Relaxed structures from a DFT study of these cases:
- a single Cu adatom on β-Si3N4(10-10) with 4.5 NH2 and 4.5 NH per nm²
- a 2-atom Cu cluster on β-Si3N4(10-10) with 4.5 NH2 and 4.5 NH per nm²
- a 3-atom Cu cluster on β-Si3N4(10-10) with 4.5 NH2 and 4.5 NH per nm²
- a 4-atom Cu cluster on β-Si3N4(10-10) with 4.5 NH2 and 4.5 NH per nm²
- a 5-atom Cu cluster on β-Si3N4(10-10) with 4.5 NH2 and 4.5 NH per nm²
- a 6-atom Cu cluster on β-Si3N4(10-10) with 4.5 NH2 and 4.5 NH per nm²

They can include metastable forms and reference structures, such as a clean host or a free molecule. Learned potentials proposed many of the starting structures, and made any amorphous part.

A slab (Cu4H30N54Si36), relaxed in r2SCAN+rVV10 with the first 48 atoms held:
124
Lattice="11.5584 0 0 -1.5723 11.451 0 0 0 27.6" pbc="T T F"
H 10.956 0.417 2
H 8.768 2.326 2
H 6.58 4.234 2
H 4.391 6.142 2
H 2.203 8.051 2
H 0.014 9.96 2
H 4.838 0.961 3.159
H 2.649 2.87 3.159
H 0.461 4.778 3.159
H 9.831 6.686 3.159
H 7.642 8.595 3.159
H 5.454 10.504 3.159
Si 10.872 0.317 3.477
Si 8.683 2.225 3.477
Si 6.495 4.134 3.477
Si 4.306 6.042 3.477
Si 2.118 7.951 3.477
Si -0.071 9.859 3.477
N 5.232 0.477 3.956
N 9.247 0.663 3.975
N 3.044 2.386 3.956
N 7.058 2.571 3.975
N 0.855 4.294 3.956
N 4.87 4.48 3.975
N 10.225 6.203 3.956
N 2.681 6.388 3.975
N 8.037 8.111 3.956
N 0.493 8.297 3.975
N 5.848 10.02 3.956
N 9.863 10.205 3.975
N 0.355 1.511 4.179
N 9.725 3.42 4.179
N 7.536 5.328 4.179
N 5.348 7.237 4.179
N 3.159 9.145 4.179
N 0.971 11.054 4.179
Si 1.998 1.186 4.629
Si -0.19 3.095 4.629
Si 9.18 5.004 4.629
Si 6.991 6.912 4.629
Si 4.803 8.82 4.629
Si 2.614 10.729 4.629
Si 6.138 1.516 4.997
Si 3.95 3.425 4.997
Si 1.761 5.333 4.997
Si -0.427 7.242 4.997
Si 8.943 9.15 4.997
Si 6.754 11.059 4.997
N 5.069 2.504 5.95
N 2.873 4.406 5.941
N 0.688 6.324 5.93
N 10.064 8.231 5.939
N 7.873 10.135 5.945
N 7.259 0.596 5.95
N 2.088 1.273 6.355
N -0.103 3.176 6.351
N 9.3 5.133 6.373
N 7.099 7.027 6.37
N 4.896 8.925 6.36
N 2.706 10.826 6.36
Si 3.213 0.364 7.316
Si 1.026 2.265 7.308
Si 10.406 4.173 7.306
Si 8.213 6.093 7.321
Si 6.01 8.004 7.316
Si 3.826 9.909 7.319
Si 0.833 6.456 7.644
Si 7.381 0.731 7.679
Si 5.186 2.637 7.679
Si 2.989 4.535 7.667
Si 10.211 8.39 7.653
Si 8.005 10.281 7.668
N 4.625 4.213 8.147
N 2.453 6.12 8.115
N 0.278 8.029 8.107
N 9.646 9.944 8.132
N 9.021 0.39 8.154
N 6.829 2.309 8.163
N 4.151 1.419 8.293
N 1.941 3.335 8.274
N -0.228 5.257 8.274
N 6.978 9.042 8.308
N 4.779 10.955 8.295
N 0.122 1.253 8.379
N 9.493 3.154 8.365
N 7.291 5.074 8.377
N 5.111 6.99 8.395
N 9.115 7.206 8.357
N 2.933 8.893 8.407
N 0.743 10.801 8.4
H 8.385 7.765 8.819
Si 10.049 1.593 8.866
Si 7.873 3.512 8.858
Si 5.654 5.405 8.856
Si 3.462 7.304 8.87
Si 1.284 9.226 8.87
Si -0.898 11.146 8.877
H 0.108 4.842 9.149
H 3.807 1.557 9.234
H 6.52 9.305 9.171
H 4.406 11.122 9.219
H 1.798 3.324 9.289
Cu 10.05 6.316 9.895
N 3.185 7.069 10.529
N 0.954 9.091 10.549
N 9.8 1.529 10.567
N 7.774 3.429 10.619
N 5.556 5.128 10.556
N -1.178 11.063 10.57
H 6.837 3.717 10.919
H 4.616 4.983 10.908
H 2.705 6.235 10.871
H 1.096 8.166 10.936
H 10.123 0.651 10.964
H 8.038 2.501 10.951
H -0.855 10.194 10.982
H 0.761 0.392 11.105
H 10.256 2.29 11.07
Cu 9.135 4.702 11.204
H 6.022 5.805 11.15
H 1.4 9.769 11.154
H 3.654 7.57 11.265
Cu -0.171 5.184 11.456
Cu 1.816 4.045 11.581

A slab (Cu4H30N54Si36), relaxed in r2SCAN+rVV10 with the first 48 atoms held:
124
Lattice="11.5584 0 0 -1.5723 11.451 0 0 0 27.6" pbc="T T F"
H 10.956 0.417 2
H 8.768 2.326 2
H 6.58 4.234 2
H 4.391 6.142 2
H 2.203 8.051 2
H 0.014 9.96 2
H 4.838 0.961 3.159
H 2.649 2.87 3.159
H 0.461 4.778 3.159
H 9.831 6.686 3.159
H 7.642 8.595 3.159
H 5.454 10.504 3.159
Si 10.872 0.317 3.477
Si 8.683 2.225 3.477
Si 6.495 4.134 3.477
Si 4.306 6.042 3.477
Si 2.118 7.951 3.477
Si -0.071 9.859 3.477
N 5.232 0.477 3.956
N 9.247 0.663 3.975
N 3.044 2.386 3.956
N 7.058 2.571 3.975
N 0.855 4.294 3.956
N 4.87 4.48 3.975
N 10.225 6.203 3.956
N 2.681 6.388 3.975
N 8.037 8.111 3.956
N 0.493 8.297 3.975
N 5.848 10.02 3.956
N 9.863 10.205 3.975
N 0.355 1.511 4.179
N 9.725 3.42 4.179
N 7.536 5.328 4.179
N 5.348 7.237 4.179
N 3.159 9.145 4.179
N 0.971 11.054 4.179
Si 1.998 1.186 4.629
Si -0.19 3.095 4.629
Si 9.18 5.004 4.629
Si 6.991 6.912 4.629
Si 4.803 8.82 4.629
Si 2.614 10.729 4.629
Si 6.138 1.516 4.997
Si 3.95 3.425 4.997
Si 1.761 5.333 4.997
Si -0.427 7.242 4.997
Si 8.943 9.15 4.997
Si 6.754 11.059 4.997
N 7.248 0.588 5.942
N 5.066 2.512 5.936
N 2.886 4.415 5.936
N 0.688 6.317 5.942
N 10.064 8.23 5.953
N 7.873 10.137 5.95
N 2.119 1.31 6.371
N -0.077 3.209 6.369
N 9.282 5.11 6.356
N 7.084 7.008 6.358
N 4.895 8.911 6.353
N 2.701 10.806 6.353
Si 3.229 0.357 7.308
Si 1.034 2.271 7.318
Si 10.388 4.181 7.31
Si 8.206 6.087 7.312
Si 6.015 7.995 7.311
Si 3.833 9.896 7.309
Si 3.036 4.569 7.65
Si 7.36 0.714 7.669
Si 5.204 2.651 7.657
Si 0.809 6.46 7.661
Si 10.179 8.361 7.684
Si 7.986 10.266 7.681
N 8.997 0.391 8.147
N 6.823 2.296 8.122
N 4.655 4.228 8.143
N 2.445 6.116 8.11
N 0.263 8.019 8.162
N 9.63 9.939 8.168
N 4.139 1.448 8.274
N -0.212 5.221 8.312
N 9.152 7.131 8.298
N 6.954 9.045 8.29
N 4.74 10.966 8.278
N 0.113 1.249 8.371
N 9.492 3.16 8.381
N 1.924 3.397 8.351
N 7.314 5.05 8.369
N 5.101 6.979 8.376
N 2.933 8.875 8.383
N 0.744 10.782 8.365
Si 10.035 1.578 8.85
H 1.177 3.972 8.773
Si 3.468 7.301 8.839
Si 7.847 3.476 8.852
Si 5.703 5.434 8.898
Si 1.301 9.221 8.866
Si -0.877 11.141 8.856
H -0.705 5.512 9.147
H 4.436 1.063 9.177
H 8.761 7.298 9.216
H 6.656 9.132 9.253
H 4.593 10.958 9.291
Cu 2.824 2.568 9.925
N 7.594 3.252 10.524
N 3.16 7.085 10.517
N 9.948 1.303 10.55
N 5.722 5.463 10.599
N 1.074 9.172 10.573
N -0.96 11.058 10.618
H 9.013 1.17 10.919
H 7.103 2.422 10.862
H 2.886 6.179 10.865
H -0.663 10.137 10.947
H 9.658 11.315 10.929
H 1.388 8.296 10.972
H 10.45 1.953 11.144
H 6.094 4.639 11.053
H 4.932 5.851 11.085
H 1.556 9.928 11.06
Cu 1.95 0.905 11.2
H 8.183 3.659 11.232
H 3.612 7.648 11.223
Cu 4.186 1.446 11.47
Cu 6.152 0.274 11.602

A slab (Cu4H30N54Si36), relaxed in PBEsol with the first 48 atoms held:
124
Lattice="11.5584 0 0 -1.5723 11.451 0 0 0 27.6" pbc="T T F"
H 10.956 0.417 2
H 8.768 2.326 2
H 6.58 4.234 2
H 4.391 6.142 2
H 2.203 8.051 2
H 0.014 9.96 2
H 4.838 0.961 3.159
H 2.649 2.87 3.159
H 0.461 4.778 3.159
H 9.831 6.686 3.159
H 7.642 8.595 3.159
H 5.454 10.504 3.159
Si 10.872 0.317 3.477
Si 8.683 2.225 3.477
Si 6.495 4.134 3.477
Si 4.306 6.042 3.477
Si 2.118 7.951 3.477
Si -0.071 9.859 3.477
N 5.232 0.477 3.956
N 9.247 0.663 3.975
N 3.044 2.386 3.956
N 7.058 2.571 3.975
N 0.855 4.294 3.956
N 4.87 4.48 3.975
N 10.225 6.203 3.956
N 2.681 6.388 3.975
N 8.037 8.111 3.956
N 0.493 8.297 3.975
N 5.848 10.02 3.956
N 9.863 10.205 3.975
N 0.355 1.511 4.179
N 9.725 3.42 4.179
N 7.536 5.328 4.179
N 5.348 7.237 4.179
N 3.159 9.145 4.179
N 0.971 11.054 4.179
Si 1.998 1.186 4.629
Si -0.19 3.095 4.629
Si 9.18 5.004 4.629
Si 6.991 6.912 4.629
Si 4.803 8.82 4.629
Si 2.614 10.729 4.629
Si 6.138 1.516 4.997
Si 3.95 3.425 4.997
Si 1.761 5.333 4.997
Si -0.427 7.242 4.997
Si 8.943 9.15 4.997
Si 6.754 11.059 4.997
N 10.059 8.225 5.937
N 7.864 10.138 5.937
N 7.255 0.603 5.956
N 5.073 2.526 5.971
N 2.893 4.427 5.971
N 0.691 6.321 5.956
N 7.117 7.018 6.35
N 2.107 1.27 6.373
N -0.065 3.183 6.371
N 9.309 5.09 6.351
N 4.907 8.928 6.352
N 2.722 10.827 6.372
Si 3.244 0.379 7.342
Si 1.065 2.282 7.343
Si 10.441 4.196 7.324
Si 8.265 6.115 7.293
Si 6.062 8.035 7.292
Si 3.865 9.93 7.327
Si 7.396 0.739 7.685
Si 5.214 2.674 7.712
Si 3.038 4.576 7.711
Si 0.826 6.476 7.684
Si 10.201 8.378 7.656
Si 8.009 10.29 7.655
N 0.283 8.066 8.147
N 9.668 9.979 8.052
N 9.047 0.419 8.152
N 6.857 2.318 8.181
N 2.466 6.157 8.177
N 4.167 1.455 8.316
N 1.997 3.353 8.307
N 4.687 4.265 8.267
N -0.211 5.269 8.303
N 9.167 7.177 8.276
N 6.961 9.1 8.273
N 4.776 10.992 8.327
N 9.555 3.184 8.441
N 7.372 5.072 8.351
N 5.148 7.015 8.353
N 2.976 8.919 8.44
N 0.179 1.269 8.481
N 0.786 10.818 8.481
Si 10.075 1.596 8.898
Si 7.901 3.514 8.865
Si 5.784 5.5 8.874
Si 3.53 7.33 8.866
Si 1.332 9.217 8.9
Si -0.883 11.106 8.872
H 5.061 10.588 9.224
H 4.358 1.118 9.259
H 2.078 3.101 9.291
H -0.393 5.245 9.308
H 9.186 7.005 9.297
H 6.946 8.957 9.302
N 9.907 1.348 10.605
N 7.641 3.457 10.587
N 6.019 5.761 10.627
N 3.526 7.059 10.588
N 1.128 8.987 10.6
N -1.224 10.707 10.598
H 9.278 0.611 10.939
H 0.421 8.331 10.947
Cu 9.025 9.167 10.935
H 11.462 0.086 11.032
H 7.621 2.516 10.981
H 6.383 4.881 11.035
H 5.099 6.014 11.032
H 2.592 6.957 10.988
Cu 7.345 7.251 10.978
H 8.29 4.041 11.126
H 4.036 7.779 11.115
H -0.34 10.448 11.065
H 9.995 2.119 11.261
H 1.86 9.193 11.273
Cu 9.596 6.989 11.576
Cu 6.784 9.45 11.556

A slab (Cu4H30N54Si36), relaxed in rev-vdW-DF2 with the first 48 atoms held:
124
Lattice="11.5584 0 0 -1.5723 11.451 0 0 0 27.6" pbc="T T F"
H 10.956 0.417 2
H 8.768 2.326 2
H 6.58 4.234 2
H 4.391 6.142 2
H 2.203 8.051 2
H 0.014 9.96 2
H 4.838 0.961 3.159
H 2.649 2.87 3.159
H 0.461 4.778 3.159
H 9.831 6.686 3.159
H 7.642 8.595 3.159
H 5.454 10.504 3.159
Si 10.872 0.317 3.477
Si 8.683 2.225 3.477
Si 6.495 4.134 3.477
Si 4.306 6.042 3.477
Si 2.118 7.951 3.477
Si -0.071 9.859 3.477
N 5.232 0.477 3.956
N 9.247 0.663 3.975
N 3.044 2.386 3.956
N 7.058 2.571 3.975
N 0.855 4.294 3.956
N 4.87 4.48 3.975
N 10.225 6.203 3.956
N 2.681 6.388 3.975
N 8.037 8.111 3.956
N 0.493 8.297 3.975
N 5.848 10.02 3.956
N 9.863 10.205 3.975
N 0.355 1.511 4.179
N 9.725 3.42 4.179
N 7.536 5.328 4.179
N 5.348 7.237 4.179
N 3.159 9.145 4.179
N 0.971 11.054 4.179
Si 1.998 1.186 4.629
Si -0.19 3.095 4.629
Si 9.18 5.004 4.629
Si 6.991 6.912 4.629
Si 4.803 8.82 4.629
Si 2.614 10.729 4.629
Si 6.138 1.516 4.997
Si 3.95 3.425 4.997
Si 1.761 5.333 4.997
Si -0.427 7.242 4.997
Si 8.943 9.15 4.997
Si 6.754 11.059 4.997
N 10.061 8.227 5.942
N 7.866 10.14 5.942
N 7.254 0.599 5.96
N 5.072 2.522 5.974
N 2.893 4.424 5.973
N 0.691 6.322 5.959
N 2.098 1.268 6.378
N -0.075 3.182 6.376
N 9.299 5.088 6.357
N 7.107 7.013 6.355
N 4.9 8.922 6.357
N 2.714 10.824 6.376
Si 3.24 0.379 7.35
Si 10.436 4.199 7.333
Si 8.259 6.115 7.304
Si 6.057 8.034 7.303
Si 3.862 9.929 7.334
Si 1.059 2.283 7.35
Si 7.401 0.745 7.691
Si 5.217 2.677 7.717
Si 3.039 4.579 7.717
Si 0.828 6.481 7.69
Si 10.206 8.386 7.663
Si 8.015 10.296 7.663
N 9.674 9.988 8.069
N 9.053 0.428 8.159
N 6.863 2.327 8.178
N 2.47 6.162 8.176
N 0.289 8.072 8.156
N 4.167 1.459 8.316
N 1.992 3.359 8.312
N 4.688 4.269 8.272
N -0.211 5.272 8.313
N 9.171 7.18 8.278
N 6.969 9.1 8.277
N 4.782 10.993 8.322
N 7.374 5.084 8.385
N 5.152 7.025 8.387
N 0.178 1.279 8.501
N 9.554 3.193 8.461
N 2.98 8.926 8.463
N 0.787 10.826 8.501
Si 10.075 1.605 8.917
Si 7.9 3.519 8.884
Si 5.778 5.501 8.901
Si 3.526 7.333 8.885
Si 1.334 9.225 8.919
Si -0.881 11.117 8.898
H 4.222 1.23 9.307
H 1.96 3.203 9.318
H -0.451 5.303 9.304
H 9.147 7.04 9.3
H 6.892 9.005 9.302
H 4.957 10.673 9.276
N 9.896 1.364 10.625
N 7.62 3.423 10.605
N 3.481 7.035 10.605
N 1.133 8.998 10.622
N -1.216 10.725 10.632
N 5.989 5.733 10.665
H 9.27 0.636 10.975
H 7.579 2.475 10.98
H 2.547 6.884 10.983
H 0.457 8.319 10.979
Cu 9.005 9.172 11.024
H 11.488 0.101 11.079
H 6.35 4.858 11.076
H 5.075 5.974 11.077
Cu 7.318 7.246 11.068
H -0.337 10.459 11.098
H 8.267 3.979 11.174
H 3.956 7.746 11.171
H 10.002 2.131 11.282
H 1.875 9.201 11.286
Cu 9.61 6.952 11.626
Cu 6.721 9.48 11.619

A slab (Cu4H30N54Si36), relaxed in PBEsol with the first 48 atoms held:
124
Lattice="11.5584 0 0 -1.5723 11.451 0 0 0 27.6" pbc="T T F"
H 10.956 0.417 2
H 8.768 2.326 2
H 6.58 4.234 2
H 4.391 6.142 2
H 2.203 8.051 2
H 0.014 9.96 2
H 4.838 0.961 3.159
H 2.649 2.87 3.159
H 0.461 4.778 3.159
H 9.831 6.686 3.159
H 7.642 8.595 3.159
H 5.454 10.504 3.159
Si 10.872 0.317 3.477
Si 8.683 2.225 3.477
Si 6.495 4.134 3.477
Si 4.306 6.042 3.477
Si 2.118 7.951 3.477
Si -0.071 9.859 3.477
N 5.232 0.477 3.956
N 9.247 0.663 3.975
N 3.044 2.386 3.956
N 7.058 2.571 3.975
N 0.855 4.294 3.956
N 4.87 4.48 3.975
N 10.225 6.203 3.956
N 2.681 6.388 3.975
N 8.037 8.111 3.956
N 0.493 8.297 3.975
N 5.848 10.02 3.956
N 9.863 10.205 3.975
N 0.355 1.511 4.179
N 9.725 3.42 4.179
N 7.536 5.328 4.179
N 5.348 7.237 4.179
N 3.159 9.145 4.179
N 0.971 11.054 4.179
Si 1.998 1.186 4.629
Si -0.19 3.095 4.629
Si 9.18 5.004 4.629
Si 6.991 6.912 4.629
Si 4.803 8.82 4.629
Si 2.614 10.729 4.629
Si 6.138 1.516 4.997
Si 3.95 3.425 4.997
Si 1.761 5.333 4.997
Si -0.427 7.242 4.997
Si 8.943 9.15 4.997
Si 6.754 11.059 4.997
N 2.875 4.408 5.948
N 0.691 6.327 5.937
N 10.067 8.235 5.946
N 7.261 0.599 5.957
N 5.072 2.506 5.956
N 7.876 10.138 5.951
N 2.093 1.28 6.36
N -0.098 3.182 6.356
N 9.306 5.138 6.378
N 7.103 7.03 6.376
N 4.901 8.928 6.367
N 2.711 10.829 6.365
Si 3.223 0.374 7.325
Si 1.036 2.277 7.321
Si 10.417 4.183 7.317
Si 8.223 6.102 7.335
Si 6.02 8.011 7.328
Si 3.837 9.917 7.331
Si 7.388 0.739 7.691
Si 5.196 2.646 7.69
Si 2.996 4.545 7.678
Si 0.841 6.468 7.656
Si 10.218 8.4 7.666
Si 8.014 10.29 7.677
N 2.465 6.135 8.126
N 0.288 8.043 8.123
N 9.656 9.959 8.146
N 9.029 0.399 8.167
N 6.84 2.319 8.178
N 4.635 4.224 8.16
N 4.163 1.423 8.316
N 1.949 3.344 8.3
N -0.223 5.269 8.297
N 6.992 9.045 8.334
N 4.79 10.958 8.323
N 0.133 1.266 8.401
N 9.505 3.163 8.383
N 7.302 5.085 8.4
N 5.126 7.005 8.429
N 9.108 7.228 8.381
N 2.947 8.907 8.437
N 0.757 10.816 8.424
H 8.347 7.82 8.795
Si 10.058 1.601 8.892
Si 7.886 3.523 8.886
Si 5.664 5.412 8.885
Si 3.472 7.314 8.901
Si 1.296 9.238 8.897
Si -0.887 11.158 8.903
H 3.761 1.605 9.236
H 0.112 4.857 9.191
H 6.48 9.355 9.163
H 4.329 11.195 9.203
H 1.778 3.37 9.324
Cu 10.031 6.301 9.863
N 9.809 1.533 10.6
N 5.57 5.109 10.59
N 3.178 7.059 10.562
N 0.96 9.104 10.585
N -1.166 11.069 10.605
N 7.782 3.426 10.651
H 6.827 3.723 10.941
H 4.612 4.988 10.938
H 2.685 6.202 10.881
H 10.191 0.658 10.987
H 8.07 2.485 10.973
H 1.114 8.159 10.952
H -0.783 10.192 10.989
H 0.804 0.405 11.126
H 10.255 2.325 11.088
Cu 9.141 4.685 11.2
H 6.055 5.784 11.188
H 1.47 9.763 11.179
H 3.68 7.521 11.315
Cu -0.174 5.196 11.431
Cu 1.861 4.142 11.549

A slab (Cu4H30N54Si36), relaxed in rev-vdW-DF2 with the first 48 atoms held:
124
Lattice="11.5584 0 0 -1.5723 11.451 0 0 0 27.6" pbc="T T F"
H 10.956 0.417 2
H 8.768 2.326 2
H 6.58 4.234 2
H 4.391 6.142 2
H 2.203 8.051 2
H 0.014 9.96 2
H 4.838 0.961 3.159
H 2.649 2.87 3.159
H 0.461 4.778 3.159
H 9.831 6.686 3.159
H 7.642 8.595 3.159
H 5.454 10.504 3.159
Si 10.872 0.317 3.477
Si 8.683 2.225 3.477
Si 6.495 4.134 3.477
Si 4.306 6.042 3.477
Si 2.118 7.951 3.477
Si -0.071 9.859 3.477
N 5.232 0.477 3.956
N 9.247 0.663 3.975
N 3.044 2.386 3.956
N 7.058 2.571 3.975
N 0.855 4.294 3.956
N 4.87 4.48 3.975
N 10.225 6.203 3.956
N 2.681 6.388 3.975
N 8.037 8.111 3.956
N 0.493 8.297 3.975
N 5.848 10.02 3.956
N 9.863 10.205 3.975
N 0.355 1.511 4.179
N 9.725 3.42 4.179
N 7.536 5.328 4.179
N 5.348 7.237 4.179
N 3.159 9.145 4.179
N 0.971 11.054 4.179
Si 1.998 1.186 4.629
Si -0.19 3.095 4.629
Si 9.18 5.004 4.629
Si 6.991 6.912 4.629
Si 4.803 8.82 4.629
Si 2.614 10.729 4.629
Si 6.138 1.516 4.997
Si 3.95 3.425 4.997
Si 1.761 5.333 4.997
Si -0.427 7.242 4.997
Si 8.943 9.15 4.997
Si 6.754 11.059 4.997
N 0.689 6.325 5.941
N 7.259 0.597 5.96
N 5.07 2.505 5.96
N 2.873 4.407 5.951
N 10.065 8.232 5.95
N 7.874 10.136 5.954
N 2.088 1.272 6.365
N -0.103 3.174 6.362
N 9.301 5.133 6.383
N 7.101 7.027 6.381
N 4.897 8.925 6.37
N 2.707 10.825 6.37
Si 3.221 0.372 7.335
Si 1.035 2.274 7.33
Si 10.416 4.183 7.328
Si 8.223 6.101 7.345
Si 6.019 8.013 7.337
Si 3.835 9.917 7.34
Si 7.392 0.746 7.696
Si 5.198 2.651 7.697
Si 3 4.548 7.684
Si 0.843 6.47 7.662
Si 10.224 8.404 7.672
Si 8.02 10.298 7.681
N 2.47 6.14 8.132
N 0.297 8.05 8.126
N 9.664 9.966 8.147
N 9.037 0.41 8.166
N 6.845 2.328 8.183
N 4.641 4.232 8.166
N 4.162 1.429 8.32
N 1.952 3.347 8.303
N -0.22 5.27 8.3
N 6.993 9.055 8.334
N 4.792 10.965 8.323
N 0.14 1.274 8.432
N 9.512 3.176 8.421
N 7.308 5.093 8.428
N 5.129 7.012 8.448
N 9.119 7.225 8.392
N 2.953 8.913 8.459
N 0.762 10.821 8.451
H 8.369 7.803 8.825
Si 10.06 1.606 8.914
Si 7.886 3.526 8.909
Si 5.666 5.419 8.904
Si 3.473 7.317 8.919
Si 1.299 9.24 8.919
Si -0.885 11.16 8.927
H 0.094 4.868 9.198
H 6.527 9.331 9.199
H 3.821 1.558 9.273
H 1.822 3.321 9.328
H 4.406 11.138 9.251
Cu 10.012 6.366 9.981
N 9.789 1.505 10.622
N 5.551 5.12 10.61
N 3.167 7.062 10.581
N 0.96 9.098 10.61
N -1.177 11.053 10.629
N 7.77 3.421 10.679
H 2.709 6.199 10.909
H 10.118 0.607 10.995
H 8.038 2.48 11.007
H 6.817 3.707 10.97
H 4.603 4.957 10.958
H 1.121 8.159 10.985
H -0.833 10.17 11.021
H 10.256 2.258 11.144
H 0.781 0.381 11.169
H 6.014 5.797 11.221
H 1.431 9.775 11.215
Cu 9.123 4.704 11.302
H 3.648 7.548 11.333
Cu -0.161 5.213 11.537
Cu 1.838 4.017 11.688

A slab (Cu5H30N54Si36, net moment 1 μB), relaxed in r2SCAN+rVV10 with the first 48 atoms held:
125
Lattice="11.5584 0 0 -1.5723 11.451 0 0 0 27.6" pbc="T T F"
H 10.956 0.417 2
H 8.768 2.326 2
H 6.58 4.234 2
H 4.391 6.142 2
H 2.203 8.051 2
H 0.014 9.96 2
H 4.838 0.961 3.159
H 2.649 2.87 3.159
H 0.461 4.778 3.159
H 9.831 6.686 3.159
H 7.642 8.595 3.159
H 5.454 10.504 3.159
Si 10.872 0.317 3.477
Si 8.683 2.225 3.477
Si 6.495 4.134 3.477
Si 4.306 6.042 3.477
Si 2.118 7.951 3.477
Si -0.071 9.859 3.477
N 5.232 0.477 3.956
N 9.247 0.663 3.975
N 3.044 2.386 3.956
N 7.058 2.571 3.975
N 0.855 4.294 3.956
N 4.87 4.48 3.975
N 10.225 6.203 3.956
N 2.681 6.388 3.975
N 8.037 8.111 3.956
N 0.493 8.297 3.975
N 5.848 10.02 3.956
N 9.863 10.205 3.975
N 0.355 1.511 4.179
N 9.725 3.42 4.179
N 7.536 5.328 4.179
N 5.348 7.237 4.179
N 3.159 9.145 4.179
N 0.971 11.054 4.179
Si 1.998 1.186 4.629
Si -0.19 3.095 4.629
Si 9.18 5.004 4.629
Si 6.991 6.912 4.629
Si 4.803 8.82 4.629
Si 2.614 10.729 4.629
Si 6.138 1.516 4.997
Si 3.95 3.425 4.997
Si 1.761 5.333 4.997
Si -0.427 7.242 4.997
Si 8.943 9.15 4.997
Si 6.754 11.059 4.997
N 7.254 0.597 5.94
N 0.682 6.323 5.946
N 10.053 8.226 5.942
N 7.872 10.146 5.935
N 5.066 2.512 5.953
N 2.881 4.419 5.952
N 2.117 1.27 6.357
N -0.073 3.175 6.361
N 9.301 5.087 6.358
N 7.115 7.002 6.363
N 4.924 8.922 6.354
N 2.72 10.809 6.353
Si 3.236 0.351 7.313
Si 1.057 2.262 7.311
Si 10.424 4.174 7.313
Si 8.235 6.069 7.307
Si 6.019 7.986 7.292
Si 3.844 9.899 7.31
Si 7.374 0.721 7.664
Si 5.187 2.634 7.685
Si 3.006 4.551 7.685
Si 0.81 6.46 7.673
Si 10.197 8.368 7.66
Si 8.002 10.293 7.653
N 9.027 0.411 8.123
N 6.829 2.292 8.144
N 2.438 6.125 8.146
N 0.258 8.04 8.146
N 9.628 9.941 8.112
N 4.647 4.214 8.191
N 4.149 1.419 8.299
N 1.957 3.338 8.298
N -0.247 5.26 8.295
N 5.122 6.948 8.331
N 9.116 7.178 8.294
N 7.014 9.009 8.326
N 4.794 10.944 8.266
N 0.161 1.22 8.379
N 9.519 3.144 8.385
N 7.345 5.042 8.382
N 2.95 8.864 8.364
N 0.768 10.778 8.39
H 7.738 8.329 8.642
Si 10.091 1.578 8.827
Si 7.873 3.464 8.847
Si -0.866 11.086 8.847
Si 5.717 5.417 8.86
Si 3.504 7.293 8.854
Si 1.332 9.2 8.872
H 4.357 1.08 9.23
H 2.206 2.971 9.206
H -0.019 4.917 9.217
H 9.307 6.863 9.237
H 4.794 10.793 9.283
Cu 6.448 9.287 10.194
N 7.649 3.273 10.543
N 3.466 7.007 10.548
N -1.027 10.809 10.525
N 10.015 1.438 10.597
N 5.745 5.446 10.614
N 1.311 8.924 10.563
H 7.406 2.363 10.923
H 2.533 7.128 10.927
H 9.703 10.385 10.935
H 10.927 1.194 10.971
H 9.689 2.294 11.03
H 6.153 4.586 10.977
H 4.797 5.588 10.973
H 0.425 9.077 11.023
H 4.09 7.632 11.066
H 2.063 9.357 11.092
H 8.134 3.848 11.218
H -0.38 11.156 11.215
Cu 6.655 7.131 11.298
Cu 7.255 11.386 11.272
Cu 5.198 10.435 11.767
Cu 7.258 9.171 12.287
